Relaxed structures from a DFT study of SiH3(NiPr2) adsorbed on Si(100)-(2×1), with one F on each dimer atom

They can include metastable forms and reference structures, such as a clean host or a free molecule. Learned potentials proposed many of the starting structures, and made any amorphous part.

A slab (C6F8H33NSi57), relaxed in r2SCAN+rVV10 with the first 32 atoms held:
105
Lattice="10.8715 0 0 0 10.8715 0 0 0 31" pbc="T T F"
H 0.805 0.805 5.004
H 6.24 0.804 5
H 1.912 1.912 5.004
H 7.35 1.914 5
H 3.523 3.523 5.004
H 8.957 3.522 5
H 4.63 4.63 5.004
H 10.068 4.632 5
H 0.804 6.24 5
H 6.241 6.241 5.004
H 7.348 7.348 5.004
H 1.914 7.35 5
H 3.522 8.957 5
H 8.959 8.959 5.004
H 4.632 10.068 5
H 10.066 10.066 5.004
Si 0 0 5.927
Si 5.436 0 5.927
Si 2.718 2.718 5.927
Si 8.154 2.718 5.927
Si 0 5.436 5.927
Si 5.436 5.436 5.927
Si 2.718 8.154 5.927
Si 8.154 8.154 5.927
Si 4.077 1.359 7.286
Si 9.513 1.359 7.286
Si 1.359 4.077 7.286
Si 6.795 4.077 7.286
Si 4.077 6.795 7.286
Si 9.513 6.795 7.286
Si 1.359 9.513 7.286
Si 6.795 9.513 7.286
Si 8.131 0.021 8.641
Si 5.452 2.699 8.643
Si 10.853 2.739 8.644
Si 8.177 5.416 8.643
Si 2.698 5.454 8.642
Si 0.021 8.13 8.641
Si 5.417 8.175 8.643
Si 2.738 10.855 8.643
Si 1.362 1.364 9.934
Si 4.074 4.077 9.934
Si 6.799 6.797 9.928
Si 9.509 9.508 9.921
Si 6.792 1.36 10.068
Si 9.517 4.079 10.072
Si 1.359 6.789 10.07
Si 4.078 9.517 10.068
Si 10.868 10.864 11.239
Si 2.713 2.727 11.273
Si 5.442 5.436 11.25
Si 8.155 8.155 11.26
Si 5.433 0.007 11.465
Si 8.152 2.72 11.455
Si 0.006 5.431 11.474
Si 2.719 8.152 11.452
Si 9.569 1.295 12.703
Si 4.02 1.426 12.737
Si 6.739 4.133 12.725
Si 4.138 6.739 12.712
Si 9.459 6.853 12.731
Si 6.85 9.461 12.73
Si 1.299 9.566 12.709
Si 1.416 4.021 12.765
Si 2.215 0.491 13.918
Si 0.488 2.196 13.934
Si 4.942 3.225 13.948
Si 3.238 4.946 13.942
Si 7.649 5.94 13.927
Si 5.936 7.652 13.924
Si 10.372 8.662 13.928
Si 8.661 10.374 13.925
F 10.828 2.553 15.407
F 5.407 2.828 15.431
F 2.883 5.45 15.425
F 8.033 5.553 15.436
F 5.543 8.038 15.431
F 10.766 8.283 15.436
F 8.279 10.773 15.432
F 2.642 10.868 15.382
H 2.621 2.758 15.843
H 0.577 0.145 16.701
Si 2.406 3.149 17.3
H 1.308 4.14 17.29
H 3.787 10.867 17.403
H 3.692 3.752 17.721
C 0.288 0.112 17.753
H 4.676 1.468 17.819
H 10.098 10.735 17.81
H 10.867 2.216 17.883
C 4.13 0.614 18.231
H 0.847 10.172 18.223
N 1.976 1.86 18.332
C 0.562 1.455 18.428
H 4.838 0.034 18.827
C 2.961 1.074 19.096
H 2.442 0.177 19.447
H 9.86 1.237 19.889
C 0.055 1.465 19.869
H 4.011 2.733 20.009
C 3.46 1.843 20.32
H 0.208 2.443 20.326
H 0.563 0.716 20.48
H 4.132 1.222 20.918
H 2.629 2.16 20.949

A slab (C6F8H33NSi57), relaxed in r2SCAN+rVV10 with the first 32 atoms held:
105
Lattice="10.8715 0 0 0 10.8715 0 0 0 31" pbc="T T F"
H 0.805 0.805 5.004
H 6.24 0.804 5
H 1.912 1.912 5.004
H 7.35 1.914 5
H 3.523 3.523 5.004
H 8.957 3.522 5
H 4.63 4.63 5.004
H 10.068 4.632 5
H 0.804 6.24 5
H 6.241 6.241 5.004
H 7.348 7.348 5.004
H 1.914 7.35 5
H 3.522 8.957 5
H 8.959 8.959 5.004
H 4.632 10.068 5
H 10.066 10.066 5.004
Si 0 0 5.927
Si 5.436 0 5.927
Si 2.718 2.718 5.927
Si 8.154 2.718 5.927
Si 0 5.436 5.927
Si 5.436 5.436 5.927
Si 2.718 8.154 5.927
Si 8.154 8.154 5.927
Si 4.077 1.359 7.286
Si 9.513 1.359 7.286
Si 1.359 4.077 7.286
Si 6.795 4.077 7.286
Si 4.077 6.795 7.286
Si 9.513 6.795 7.286
Si 1.359 9.513 7.286
Si 6.795 9.513 7.286
Si 8.134 0.023 8.641
Si 5.455 2.7 8.644
Si 10.85 2.737 8.642
Si 8.173 5.416 8.643
Si 2.7 5.456 8.642
Si 0.023 8.134 8.643
Si 5.415 8.173 8.643
Si 2.738 10.85 8.644
Si 1.356 1.357 9.928
Si 4.077 4.08 9.932
Si 6.793 6.795 9.931
Si 9.515 9.518 9.925
Si 6.794 1.36 10.069
Si 9.511 4.077 10.069
Si 1.365 6.795 10.07
Si 4.076 9.508 10.072
Si 2.713 2.718 11.249
Si 8.154 8.162 11.246
Si 0 0 11.261
Si 5.434 5.438 11.264
Si 8.149 2.721 11.463
Si 0.005 5.435 11.454
Si 2.725 8.147 11.473
Si 5.435 10.87 11.458
Si 9.566 1.305 12.73
Si 4.016 1.416 12.714
Si 1.418 4.02 12.723
Si 6.732 4.133 12.735
Si 9.46 6.857 12.704
Si 6.851 9.455 12.723
Si 1.304 9.566 12.733
Si 4.142 6.733 12.751
Si 2.215 0.507 13.927
Si 0.502 2.218 13.928
Si 4.934 3.204 13.94
Si 3.217 4.926 13.947
Si 7.666 5.941 13.915
Si 5.953 7.653 13.947
Si 10.363 8.654 13.926
Si 8.654 10.369 13.928
F 2.609 0.128 15.434
F 0.114 2.607 15.436
F 5.373 2.673 15.392
F 2.718 5.356 15.411
F 8.169 5.531 15.382
F 5.584 8.119 15.437
F 10.735 8.255 15.434
F 8.266 10.754 15.437
H 5.444 5.359 15.863
H 8.105 3.446 16.617
Si 5.107 5.219 17.342
H 4.093 4.141 17.405
H 8.3 6.621 17.436
H 8.436 2.081 17.694
C 8.171 3.14 17.661
H 4.541 6.527 17.739
H 6.075 2.825 17.835
H 6.82 7.497 17.857
H 8.988 3.7 18.124
N 6.426 4.794 18.336
C 7.676 6.951 18.264
C 6.845 3.382 18.38
H 8.25 7.652 18.873
C 7.218 5.766 19.109
H 8.116 5.239 19.444
H 7.104 1.767 19.788
C 6.869 2.833 19.805
H 5.566 6.799 20.056
H 5.9 2.966 20.288
C 6.459 6.241 20.348
H 7.629 3.326 20.414
H 6.145 5.397 20.962
H 7.084 6.9 20.956

A slab (C6F8H33NSi57), relaxed in r2SCAN+rVV10 with the first 32 atoms held:
105
Lattice="10.8715 0 0 0 10.8715 0 0 0 31" pbc="T T F"
H 0.805 0.805 5.004
H 6.24 0.804 5
H 1.912 1.912 5.004
H 7.35 1.914 5
H 3.523 3.523 5.004
H 8.957 3.522 5
H 4.63 4.63 5.004
H 10.068 4.632 5
H 0.804 6.24 5
H 6.241 6.241 5.004
H 7.348 7.348 5.004
H 1.914 7.35 5
H 3.522 8.957 5
H 8.959 8.959 5.004
H 4.632 10.068 5
H 10.066 10.066 5.004
Si 0 0 5.927
Si 5.436 0 5.927
Si 2.718 2.718 5.927
Si 8.154 2.718 5.927
Si 0 5.436 5.927
Si 5.436 5.436 5.927
Si 2.718 8.154 5.927
Si 8.154 8.154 5.927
Si 4.077 1.359 7.286
Si 9.513 1.359 7.286
Si 1.359 4.077 7.286
Si 6.795 4.077 7.286
Si 4.077 6.795 7.286
Si 9.513 6.795 7.286
Si 1.359 9.513 7.286
Si 6.795 9.513 7.286
Si 8.131 0.02 8.642
Si 5.455 2.698 8.644
Si 10.855 2.738 8.643
Si 8.177 5.416 8.643
Si 2.698 5.453 8.642
Si 0.02 8.132 8.644
Si 5.416 8.177 8.641
Si 2.737 10.854 8.644
Si 1.361 1.362 9.933
Si 4.075 4.075 9.932
Si 6.798 6.801 9.924
Si 9.508 9.511 9.927
Si 6.793 1.359 10.07
Si 9.519 4.077 10.07
Si 1.358 6.789 10.07
Si 4.077 9.515 10.069
Si 10.864 0.002 11.248
Si 5.436 5.445 11.243
Si 2.72 2.716 11.269
Si 8.154 8.153 11.262
Si 5.432 0.004 11.467
Si 8.158 2.718 11.455
Si 0.007 5.428 11.473
Si 2.718 8.152 11.454
Si 9.571 1.304 12.727
Si 4.02 1.416 12.747
Si 1.424 4.013 12.75
Si 6.74 4.141 12.701
Si 4.134 6.738 12.719
Si 9.458 6.847 12.734
Si 6.848 9.459 12.731
Si 1.296 9.567 12.706
Si 2.211 0.481 13.931
Si 0.504 2.205 13.949
Si 4.952 3.228 13.926
Si 3.232 4.94 13.944
Si 7.644 5.936 13.924
Si 5.935 7.65 13.928
Si 10.37 8.66 13.925
Si 8.656 10.37 13.928
F 0.038 2.612 15.43
F 5.481 2.836 15.389
F 2.836 5.423 15.421
F 8.014 5.537 15.434
F 5.547 8.029 15.439
F 10.768 8.283 15.432
F 2.613 10.818 15.392
F 8.271 10.757 15.438
H 2.809 2.652 15.841
H 4.888 0.321 16.467
H 4.846 4.48 16.977
H 6.229 1.184 17.231
Si 2.551 2.537 17.34
C 5.444 0.448 17.4
H 1.576 1.439 17.477
H 5.917 10.365 17.642
H 1.929 3.822 17.72
H 2.872 10.457 17.871
C 4.711 4.617 18.049
H 3.748 5.1 18.221
N 3.94 2.23 18.291
H 5.487 5.299 18.399
C 4.498 0.88 18.521
H 5.857 2.937 18.652
C 4.83 3.296 18.798
C 3.436 10.691 18.774
H 3.921 9.77 19.103
H 5.089 0.964 19.441
H 2.736 0.139 19.547
C 4.595 3.514 20.292
H 3.595 3.923 20.451
H 5.324 4.215 20.703
H 4.671 2.579 20.85

A slab (C6F8H33NSi57), relaxed in r2SCAN+rVV10 with the first 32 atoms held:
105
Lattice="10.8715 0 0 0 10.8715 0 0 0 31" pbc="T T F"
H 0.805 0.805 5.004
H 6.24 0.804 5
H 1.912 1.912 5.004
H 7.35 1.914 5
H 3.523 3.523 5.004
H 8.957 3.522 5
H 4.63 4.63 5.004
H 10.068 4.632 5
H 0.804 6.24 5
H 6.241 6.241 5.004
H 7.348 7.348 5.004
H 1.914 7.35 5
H 3.522 8.957 5
H 8.959 8.959 5.004
H 4.632 10.068 5
H 10.066 10.066 5.004
Si 0 0 5.927
Si 5.436 0 5.927
Si 2.718 2.718 5.927
Si 8.154 2.718 5.927
Si 0 5.436 5.927
Si 5.436 5.436 5.927
Si 2.718 8.154 5.927
Si 8.154 8.154 5.927
Si 4.077 1.359 7.286
Si 9.513 1.359 7.286
Si 1.359 4.077 7.286
Si 6.795 4.077 7.286
Si 4.077 6.795 7.286
Si 9.513 6.795 7.286
Si 1.359 9.513 7.286
Si 6.795 9.513 7.286
Si 8.135 0.019 8.643
Si 5.456 2.693 8.641
Si 10.853 2.739 8.644
Si 8.174 5.42 8.643
Si 2.695 5.456 8.642
Si 0.016 8.134 8.643
Si 5.417 8.174 8.644
Si 2.742 10.852 8.642
Si 1.366 1.36 9.927
Si 4.074 4.071 9.921
Si 6.799 6.8 9.934
Si 9.51 9.512 9.935
Si 6.794 1.354 10.07
Si 9.514 4.083 10.068
Si 1.354 6.795 10.069
Si 4.079 9.514 10.071
Si 5.437 5.424 11.238
Si 0.013 10.868 11.249
Si 2.718 2.72 11.26
Si 8.148 8.164 11.275
Si 8.155 2.721 11.45
Si 10.865 5.443 11.47
Si 2.715 8.154 11.455
Si 5.441 10.866 11.472
Si 9.58 1.307 12.699
Si 4.023 1.415 12.729
Si 1.414 4.025 12.732
Si 6.738 4.133 12.715
Si 4.136 6.727 12.695
Si 9.45 6.862 12.744
Si 1.304 9.565 12.733
Si 6.848 9.458 12.765
Si 2.218 0.503 13.929
Si 0.502 2.212 13.924
Si 4.937 3.223 13.927
Si 3.228 4.937 13.921
Si 7.647 5.929 13.936
Si 5.914 7.635 13.936
Si 10.364 8.669 13.949
Si 8.67 10.397 13.931
F 2.612 0.12 15.438
F 8.327 0.051 15.406
F 0.104 2.592 15.431
F 5.326 2.841 15.437
F 2.855 5.341 15.429
F 8.09 5.423 15.392
F 5.338 8.018 15.385
F 10.788 8.287 15.45
H 7.929 8.183 15.888
H 6.118 10.095 16.411
H 5.287 6.095 17.018
H 6.878 5.435 17.448
Si 8.075 8.187 17.403
C 6.016 10.412 17.449
H 5.228 0.295 17.488
H 8.86 6.976 17.727
H 8.866 9.404 17.695
H 6.946 0.019 17.759
C 5.915 5.76 17.845
H 4.672 8.867 18.025
H 5.438 4.891 18.303
N 6.602 8.13 18.272
C 5.648 9.25 18.359
C 6.095 6.875 18.871
H 5.1 7.121 19.257
H 7.943 6.116 19.715
C 5.511 9.742 19.799
H 4.747 10.519 19.866
C 6.947 6.412 20.049
H 6.462 10.158 20.14
H 6.489 5.55 20.538
H 5.23 8.937 20.48
H 7.059 7.211 20.784

A slab (C6F8H33NSi57), relaxed in r2SCAN+rVV10 with the first 32 atoms held:
105
Lattice="10.8715 0 0 0 10.8715 0 0 0 31" pbc="T T F"
H 0.805 0.805 5.004
H 6.24 0.804 5
H 1.912 1.912 5.004
H 7.35 1.914 5
H 3.523 3.523 5.004
H 8.957 3.522 5
H 4.63 4.63 5.004
H 10.068 4.632 5
H 0.804 6.24 5
H 6.241 6.241 5.004
H 7.348 7.348 5.004
H 1.914 7.35 5
H 3.522 8.957 5
H 8.959 8.959 5.004
H 4.632 10.068 5
H 10.066 10.066 5.004
Si 0 0 5.927
Si 5.436 0 5.927
Si 2.718 2.718 5.927
Si 8.154 2.718 5.927
Si 0 5.436 5.927
Si 5.436 5.436 5.927
Si 2.718 8.154 5.927
Si 8.154 8.154 5.927
Si 4.077 1.359 7.286
Si 9.513 1.359 7.286
Si 1.359 4.077 7.286
Si 6.795 4.077 7.286
Si 4.077 6.795 7.286
Si 9.513 6.795 7.286
Si 1.359 9.513 7.286
Si 6.795 9.513 7.286
Si 8.133 0.021 8.644
Si 5.451 2.701 8.644
Si 10.852 2.737 8.643
Si 8.18 5.415 8.64
Si 2.698 5.456 8.645
Si 0.021 8.132 8.643
Si 5.415 8.175 8.641
Si 2.738 10.851 8.642
Si 1.358 1.356 9.928
Si 4.072 4.077 9.939
Si 6.801 6.796 9.918
Si 9.514 9.511 9.928
Si 6.791 1.362 10.067
Si 9.518 4.079 10.072
Si 1.36 6.794 10.074
Si 4.074 9.512 10.07
Si 5.445 5.446 11.246
Si 2.699 2.72 11.263
Si 8.152 8.154 11.251
Si 0.003 10.866 11.255
Si 5.426 0.007 11.459
Si 8.15 2.724 11.455
Si 0.008 5.433 11.473
Si 2.719 8.152 11.468
Si 9.568 1.306 12.71
Si 4.006 1.42 12.728
Si 6.737 4.141 12.723
Si 4.142 6.731 12.72
Si 9.453 6.851 12.723
Si 6.845 9.461 12.715
Si 1.303 9.568 12.739
Si 1.423 4.024 12.757
Si 2.208 0.507 13.945
Si 0.486 2.213 13.939
Si 4.925 3.23 13.921
Si 3.232 4.948 13.95
Si 7.65 5.943 13.931
Si 5.94 7.656 13.922
Si 10.349 8.666 13.923
Si 8.646 10.381 13.915
H 2.917 5.369 15.34
F 2.603 0.107 15.448
F 0.021 2.558 15.435
F 5.358 2.795 15.406
F 8.043 5.559 15.438
F 5.568 8.066 15.43
F 10.693 8.284 15.444
F 8.257 10.767 15.422
H 2.529 3.181 16.549
H 1.721 7.19 16.54
H 3.468 7.49 16.621
H 0.845 4.935 16.731
H 5.354 5.078 16.713
C 2.536 7.52 17.186
Si 1.87 4.154 17.454
H 2.337 8.559 17.461
H 4.516 2.869 17.726
C 5.431 5.467 17.733
H 5.352 6.554 17.69
N 2.993 5.239 18.124
H 6.421 5.213 18.115
C 2.621 6.641 18.431
F 1.094 3.259 18.532
C 4.334 4.854 18.601
C 4.505 3.345 18.707
H 0.477 6.374 18.664
H 3.433 7.027 19.057
H 5.46 3.122 19.185
C 1.334 6.717 19.248
H 3.712 2.896 19.31
H 1.133 7.747 19.548
H 4.434 5.265 19.616
H 1.406 6.1 20.145

A slab (C6F8H33NSi57), relaxed in r2SCAN+rVV10 with the first 32 atoms held:
105
Lattice="10.8715 0 0 0 10.8715 0 0 0 31" pbc="T T F"
H 0.805 0.805 5.004
H 6.24 0.804 5
H 1.912 1.912 5.004
H 7.35 1.914 5
H 3.523 3.523 5.004
H 8.957 3.522 5
H 4.63 4.63 5.004
H 10.068 4.632 5
H 0.804 6.24 5
H 6.241 6.241 5.004
H 7.348 7.348 5.004
H 1.914 7.35 5
H 3.522 8.957 5
H 8.959 8.959 5.004
H 4.632 10.068 5
H 10.066 10.066 5.004
Si 0 0 5.927
Si 5.436 0 5.927
Si 2.718 2.718 5.927
Si 8.154 2.718 5.927
Si 0 5.436 5.927
Si 5.436 5.436 5.927
Si 2.718 8.154 5.927
Si 8.154 8.154 5.927
Si 4.077 1.359 7.286
Si 9.513 1.359 7.286
Si 1.359 4.077 7.286
Si 6.795 4.077 7.286
Si 4.077 6.795 7.286
Si 9.513 6.795 7.286
Si 1.359 9.513 7.286
Si 6.795 9.513 7.286
Si 8.135 0.02 8.644
Si 5.454 2.702 8.642
Si 10.852 2.735 8.643
Si 8.175 5.416 8.64
Si 2.699 5.458 8.644
Si 0.022 8.136 8.643
Si 5.414 8.174 8.643
Si 2.738 10.847 8.642
Si 1.356 1.349 9.926
Si 4.079 4.083 9.933
Si 6.796 6.794 9.924
Si 9.518 9.517 9.932
Si 6.791 1.36 10.065
Si 9.513 4.077 10.067
Si 1.365 6.802 10.072
Si 4.07 9.507 10.074
Si 2.711 2.713 11.241
Si 8.154 8.155 11.247
Si 5.434 5.453 11.26
Si 0.007 10.865 11.272
Si 5.427 0.004 11.455
Si 8.146 2.722 11.457
Si 0.005 5.439 11.452
Si 2.718 8.152 11.485
Si 9.561 1.31 12.723
Si 4.011 1.42 12.72
Si 1.424 4.023 12.707
Si 6.731 4.136 12.725
Si 9.459 6.851 12.716
Si 6.846 9.459 12.71
Si 4.133 6.734 12.751
Si 1.305 9.564 12.764
Si 2.201 0.527 13.931
Si 0.494 2.236 13.915
Si 4.915 3.229 13.925
Si 3.208 4.932 13.938
Si 7.657 5.937 13.918
Si 5.954 7.651 13.921
Si 10.345 8.66 13.93
Si 8.643 10.375 13.917
H 2.832 5.275 15.33
F 0.123 2.638 15.427
F 5.319 2.813 15.423
F 8.049 5.563 15.432
F 2.746 8.141 15.424
F 5.658 8.051 15.45
F 8.253 10.755 15.427
F 2.577 0.218 15.464
F 10.644 8.271 15.459
H 4.911 5.606 16.358
H 1.411 5.375 16.756
Si 2.878 8.455 17.019
H 4 9.4 17.137
H 0.528 6.807 17.3
C 5.026 5.444 17.432
H 1.57 9.027 17.39
H 6.068 5.183 17.624
C 1.046 5.906 17.636
H 4.409 4.586 17.711
H 5.231 7.527 17.799
N 3.222 7.086 17.96
H 0.311 5.271 18.132
C 4.63 6.705 18.197
C 2.183 6.247 18.593
H 2.669 5.306 18.874
H 1.094 7.815 19.608
C 4.97 6.582 19.68
H 6.036 6.378 19.795
C 1.625 6.895 19.861
H 4.428 5.762 20.156
H 4.738 7.505 20.211
H 0.919 6.224 20.356
H 2.417 7.142 20.565

A slab (C6F8H33NSi57), relaxed in r2SCAN+rVV10 with the first 32 atoms held:
105
Lattice="10.8715 0 0 0 10.8715 0 0 0 31" pbc="T T F"
H 0.805 0.805 5.004
H 6.24 0.804 5
H 1.912 1.912 5.004
H 7.35 1.914 5
H 3.523 3.523 5.004
H 8.957 3.522 5
H 4.63 4.63 5.004
H 10.068 4.632 5
H 0.804 6.24 5
H 6.241 6.241 5.004
H 7.348 7.348 5.004
H 1.914 7.35 5
H 3.522 8.957 5
H 8.959 8.959 5.004
H 4.632 10.068 5
H 10.066 10.066 5.004
Si 0 0 5.927
Si 5.436 0 5.927
Si 2.718 2.718 5.927
Si 8.154 2.718 5.927
Si 0 5.436 5.927
Si 5.436 5.436 5.927
Si 2.718 8.154 5.927
Si 8.154 8.154 5.927
Si 4.077 1.359 7.286
Si 9.513 1.359 7.286
Si 1.359 4.077 7.286
Si 6.795 4.077 7.286
Si 4.077 6.795 7.286
Si 9.513 6.795 7.286
Si 1.359 9.513 7.286
Si 6.795 9.513 7.286
Si 8.137 0.019 8.644
Si 5.454 2.7 8.643
Si 10.852 2.733 8.643
Si 8.177 5.416 8.64
Si 2.699 5.459 8.642
Si 0.02 8.136 8.645
Si 5.413 8.175 8.642
Si 2.738 10.849 8.642
Si 1.356 1.349 9.93
Si 4.078 4.082 9.929
Si 6.797 6.796 9.919
Si 9.517 9.516 9.937
Si 6.793 1.357 10.066
Si 9.515 4.076 10.067
Si 1.365 6.802 10.071
Si 4.07 9.509 10.074
Si 2.708 2.72 11.242
Si 5.439 5.45 11.25
Si 8.146 8.157 11.251
Si 0.011 10.861 11.277
Si 5.429 0.002 11.458
Si 8.15 2.719 11.456
Si 0.008 5.437 11.453
Si 2.717 8.155 11.483
Si 9.565 1.309 12.725
Si 4.013 1.425 12.713
Si 1.425 4.027 12.719
Si 6.733 4.134 12.718
Si 4.139 6.734 12.733
Si 9.456 6.849 12.707
Si 6.84 9.457 12.728
Si 1.307 9.56 12.773
Si 2.212 0.529 13.928
Si 0.497 2.233 13.922
Si 4.916 3.236 13.919
Si 3.217 4.945 13.935
Si 7.66 5.933 13.914
Si 5.948 7.636 13.929
Si 10.339 8.652 13.928
Si 8.646 10.375 13.92
H 2.861 5.316 15.326
F 2.653 8.122 15.331
F 0.12 2.624 15.435
F 5.318 2.832 15.422
F 8.051 5.553 15.426
F 8.266 10.754 15.433
F 2.623 0.227 15.453
F 5.624 7.983 15.465
F 10.608 8.235 15.457
H 0.564 6.02 16.456
Si 2.663 8.446 16.932
H 1.581 4.675 17
H 4.178 4.891 17.068
H 1.453 9.252 17.145
H 3.917 9.182 17.167
C 0.869 5.433 17.326
H 10.856 4.92 17.71
N 2.676 7.057 17.909
H 4.743 7.146 17.888
C 4.233 5.1 18.137
H 10.816 7.873 18.174
C 1.476 6.342 18.393
C 3.978 6.576 18.425
H 5.23 4.82 18.482
H 3.515 4.454 18.648
C 0.416 7.282 18.96
H 1.814 5.707 19.217
H 10.504 6.701 19.449
H 0.851 7.965 19.692
C 4.137 6.888 19.913
H 4.023 7.957 20.093
H 5.124 6.58 20.264
H 3.394 6.359 20.514
